Relaxed structures: Pnma SrSnO3(010) on P4mm BaTiO3(100)

1 cell of SrSnO3(010) on 2 of BaTiO3(100), with [001] along [011]; the film is strained by −0.1% and −1.7% in the plane and +0.8% along its normal. The learned potential PET-MAD placed the film on the substrate, for up to three pairs of terminations. DFT then relaxed up to 6 Å on each side of the interface, with the rest of the substrate held and the rest of the film rigid, and the same atoms of each slab alone.

The strained slab of Pnma SrSnO3(010) alone (30 O, 10 Sn and 10 Sr atoms), relaxed in r2SCAN+rVV10:
50
Lattice="3.9762 4.0379 0 -3.9762 4.0379 0 0 0 32" pbc="T T F"
O -1.711 2.101 6.694
O -2.095 5.765 6.694
Sr -0.149 4.054 6.849
Sr -0.038 0.137 6.858
O 1.636 3.995 8.529
O 0.026 6.411 8.519
Sn -1.959 6.024 8.719
Sn 2.003 6.011 8.72
O 0.024 1.604 8.993
O -1.603 3.996 8.968
O 2.218 2.258 10.768
Sr -3.822 3.897 10.787
Sr 0.124 3.863 10.787
O 1.716 5.823 10.768
O 0.027 1.68 12.51
O -1.675 3.994 12.533
Sn -1.96 6.011 12.801
Sn 2.016 6.011 12.801
O 1.734 3.991 13.07
O 0.029 6.305 13.09
O -1.653 2.182 14.837
Sr -0.06 4.124 14.838
Sr 3.876 4.074 14.839
O -2.176 5.712 14.837
O 1.735 3.991 16.606
O 0.029 6.304 16.585
Sn -1.96 6.011 16.875
Sn 2.016 6.011 16.874
O -1.677 3.993 17.142
O 0.027 1.68 17.163
O 2.233 2.271 18.911
Sr -3.823 3.912 18.911
Sr 0.115 3.862 18.912
O 1.708 5.801 18.911
O 0.027 1.68 20.658
O -1.675 3.994 20.68
Sn -1.959 6.015 20.939
Sn 2.016 6.009 20.939
O 1.716 3.993 21.202
O 0.028 6.319 21.246
O -1.657 2.162 22.966
Sr -0.048 4.127 23.021
Sr 3.883 4.056 23.043
O -2.192 5.747 22.966
O 1.806 3.992 24.766
O 0.022 6.22 24.782
Sn -1.937 2.016 24.974
Sn -2.016 5.996 24.975
O -1.642 4.005 25.171
O 0.009 1.614 25.306

The interface (10 Ba, 60 O, 10 Sn, 10 Sr and 10 Ti atoms), relaxed in r2SCAN+rVV10:
100
Lattice="3.9762 4.0379 0 -3.9762 4.0379 0 0 0 51.84" pbc="T T F"
O 0.096 1.929 6.758
O -1.941 3.887 6.78
O 2.035 3.887 6.78
O 0.096 5.967 6.758
Ti -2.064 2.096 6.89
Ti 1.912 2.096 6.89
Ba -0.019 4.047 8.691
Ba 3.957 4.047 8.691
O -1.966 6.004 8.77
O 2.011 6.004 8.77
O 0.048 1.962 10.758
Ti -2.057 2.101 10.775
Ti 1.919 2.101 10.775
O -1.969 3.935 10.76
O 2.007 3.935 10.76
O 0.048 6 10.758
Ba 0 0.013 12.743
Ba 0 4.051 12.743
O -1.988 6.012 12.743
O 1.988 6.012 12.743
O 0 1.974 14.731
Ti -1.988 2.087 14.731
Ti 1.988 2.087 14.731
O -1.988 3.953 14.731
O 1.988 3.953 14.731
O 0 6.012 14.731
Ba 0 0.013 16.72
Ba 0 4.051 16.72
O -1.988 6.012 16.72
O 1.988 6.012 16.72
O 0 1.974 18.708
Ti -1.988 2.087 18.708
Ti 1.988 2.087 18.708
O -1.988 3.953 18.708
O 1.988 3.953 18.708
O 0 6.012 18.708
Ba -0.006 0.011 20.687
Ba -0.011 4.053 20.689
O -1.973 6.005 20.689
O 1.987 6.016 20.693
O 0.033 1.984 22.646
Ti -2.033 2.086 22.682
Ti 1.927 2.099 22.68
O -1.984 3.945 22.697
O 2.012 3.95 22.657
O 0.036 6 22.704
O 1.927 2.021 24.655
Ba -0.007 4.049 24.657
O 2.055 5.966 24.653
Ba 0.001 8.072 24.657
O -0.012 6.265 26.624
O -1.768 3.997 26.672
Sn -1.994 6.007 26.771
Sn 1.965 6.024 26.77
O 1.753 3.998 26.927
O -0.013 1.75 26.96
Sr -0.082 3.915 28.791
O -1.735 5.87 28.81
O 1.795 6.247 28.81
Sr -0.088 7.963 28.784
O 0.001 1.658 30.566
O 1.668 4.008 30.6
Sn -1.994 6.035 30.839
Sn 1.994 6.02 30.838
O -1.679 4.007 31.068
O -0.001 6.345 31.103
O 1.679 2.2 32.867
Sr -3.852 4.089 32.867
Sr 0.087 4.139 32.868
O 2.204 5.73 32.867
O -1.703 4.008 34.636
O -0.001 6.321 34.614
Sn -1.989 6.028 34.904
Sn 1.988 6.028 34.904
O 0 1.696 35.194
O 1.705 4.01 35.174
O -2.205 2.289 36.941
Sr -0.089 3.877 36.942
Sr 3.847 3.926 36.942
O -1.682 5.819 36.941
O 0 1.697 38.688
O 1.707 4.01 38.71
Sn -1.989 6.028 38.978
Sn 1.988 6.028 38.978
O -1.705 4.008 39.246
O -0.001 6.321 39.267
O 1.682 2.181 41.013
Sr -3.849 4.107 40.989
Sr 0.097 4.138 40.99
O 2.191 5.735 41.013
O -1.627 4.003 42.805
O -0.005 6.402 42.783
Sn -2.002 6.026 43.057
Sn 1.988 6.013 43.057
O -0.004 1.589 43.263
O 1.608 4.004 43.255
Sr -0.179 3.935 44.932
Sr -0.071 7.86 44.922
O -2.126 2.234 45.084
O -1.745 5.894 45.085

The strained slab of Pnma SrSnO3(010) alone (30 O, 10 Sn and 10 Sr atoms), relaxed in r2SCAN+rVV10:
50
Lattice="3.9762 4.0379 0 -3.9762 4.0379 0 0 0 32" pbc="T T F"
O -0.021 6.376 6.697
O -1.691 4.002 6.845
Sn -1.966 5.99 7.037
Sn 1.928 6.048 7.038
O -0.009 1.802 7.223
O 1.786 4.013 7.235
Sr -0.074 3.88 8.988
Sr 3.858 3.954 8.96
O -1.685 5.851 9.038
O 1.747 6.282 9.039
O 0.001 1.694 10.752
O 1.691 4.013 10.804
Sn -1.988 6.037 11.067
Sn 1.988 6.028 11.068
O -1.696 4.012 11.31
O -0.001 6.33 11.357
O 1.678 2.204 13.092
Sr -3.852 4.093 13.092
Sr 0.086 4.143 13.093
O 2.203 5.734 13.092
O -0.002 6.325 14.839
O -1.704 4.012 14.861
Sn -1.99 6.032 15.129
Sn 1.987 6.032 15.129
O 0 1.7 15.419
O 1.705 4.015 15.399
O -2.205 2.294 17.166
Sr -0.089 3.882 17.167
Sr 3.847 3.931 17.167
O -1.682 5.823 17.166
O 0 1.701 18.913
O 1.706 4.014 18.935
Sn -1.989 6.032 19.203
Sn 1.987 6.033 19.203
O -1.706 4.013 19.471
O -0.002 6.325 19.492
O 1.681 2.185 21.238
Sr -3.849 4.111 21.214
Sr 0.097 4.143 21.215
O 2.191 5.739 21.238
O -1.628 4.007 23.03
O -0.006 6.406 23.008
Sn -2.002 6.03 23.282
Sn 1.987 6.018 23.282
O -0.004 1.594 23.488
O 1.607 4.008 23.48
Sr -0.072 7.864 25.148
Sr -0.18 3.939 25.157
O -2.127 2.238 25.308
O -1.746 5.898 25.309

The interface (10 Ba, 60 O, 10 Sn, 10 Sr and 10 Ti atoms), relaxed in r2SCAN+rVV10:
100
Lattice="3.9762 4.0379 0 -3.9762 4.0379 0 0 0 51.84" pbc="T T F"
O -1.995 6.006 6.707
O 1.981 6.006 6.707
Ba 0.01 0.02 6.752
Ba 0.01 4.058 6.752
O -0.008 1.98 8.618
Ti -1.972 2.074 8.6
Ti 2.004 2.074 8.6
O -1.99 3.969 8.61
O 1.986 3.969 8.61
O -0.008 6.018 8.618
O -1.99 6.01 10.647
O 1.986 6.01 10.647
Ba 0.004 0.014 10.658
Ba 0.004 4.052 10.658
O 0 1.974 12.618
Ti -1.988 2.087 12.618
Ti 1.988 2.087 12.618
O -1.988 3.953 12.618
O 1.988 3.953 12.618
O 0 6.012 12.618
Ba 0 0.013 14.606
Ba 0 4.051 14.606
O -1.988 6.012 14.606
O 1.988 6.012 14.606
O 0 1.974 16.594
Ti -1.988 2.087 16.594
Ti 1.988 2.087 16.594
O -1.988 3.953 16.594
O 1.988 3.953 16.594
O 0 6.012 16.594
Ba 0 0.013 18.582
Ba 0 4.051 18.582
O -1.988 6.012 18.582
O 1.988 6.012 18.582
O 0.043 1.971 20.56
Ti -2.058 2.094 20.564
Ti 1.917 2.094 20.561
O -1.975 3.948 20.579
O 2.003 3.948 20.579
O 0.045 6.008 20.559
O -1.951 6.021 22.549
Ba -0.041 4.036 22.591
Ba 3.933 4.033 22.591
O 2.02 6.023 22.56
O 0.08 1.998 24.398
O 0.09 6.051 24.404
Ti 1.832 2.003 24.492
Ti 1.838 6.046 24.505
O -1.918 4.014 24.683
O 2.019 4.028 24.685
O -1.875 6.038 26.462
O -1.87 1.999 26.558
Sn -1.817 4.033 26.818
Sn 2.163 4.008 26.815
O -3.809 3.995 27.032
O 0.162 4.004 27.181
Sr 0.145 1.967 28.82
Sr 0.106 6.034 28.798
O 2.287 3.858 28.856
O -1.917 4.323 28.855
O 1.828 6.079 30.607
O 0.179 3.66 30.694
Sn -1.789 4.055 30.886
Sn 2.151 4.069 30.887
O 0.178 0.351 31.103
O -1.472 6.078 31.108
Sr 0.302 2.123 32.915
O -1.595 3.764 32.914
O 1.856 4.272 32.914
Sr 0.264 6.211 32.915
O 0.176 0.318 34.661
O -1.526 6.08 34.684
Sn -1.811 4.062 34.952
Sn 2.164 4.062 34.952
O 0.178 3.768 35.241
O 1.883 6.083 35.221
Sr 0.048 1.961 36.99
O 2.472 3.854 36.988
O -2.027 4.362 36.988
Sr 0.088 5.95 36.989
O 0.177 3.769 38.736
O 1.884 6.082 38.757
Sn -1.811 4.063 39.026
Sn 2.165 4.062 39.025
O 0.176 0.317 39.315
O -1.528 6.08 39.293
Sr 0.305 2.141 41.036
Sr 0.275 6.21 41.037
O -1.608 3.769 41.06
O 1.859 4.253 41.06
O 0.172 0.398 42.831
O -1.45 6.075 42.852
Sn -1.811 4.048 43.104
Sn 2.152 4.06 43.104
O 0.174 3.662 43.31
O 1.785 6.076 43.302
Sr 0.106 1.856 44.97
Sr -0.002 6.007 44.979
O 2.408 3.929 45.132
O -1.949 4.306 45.131
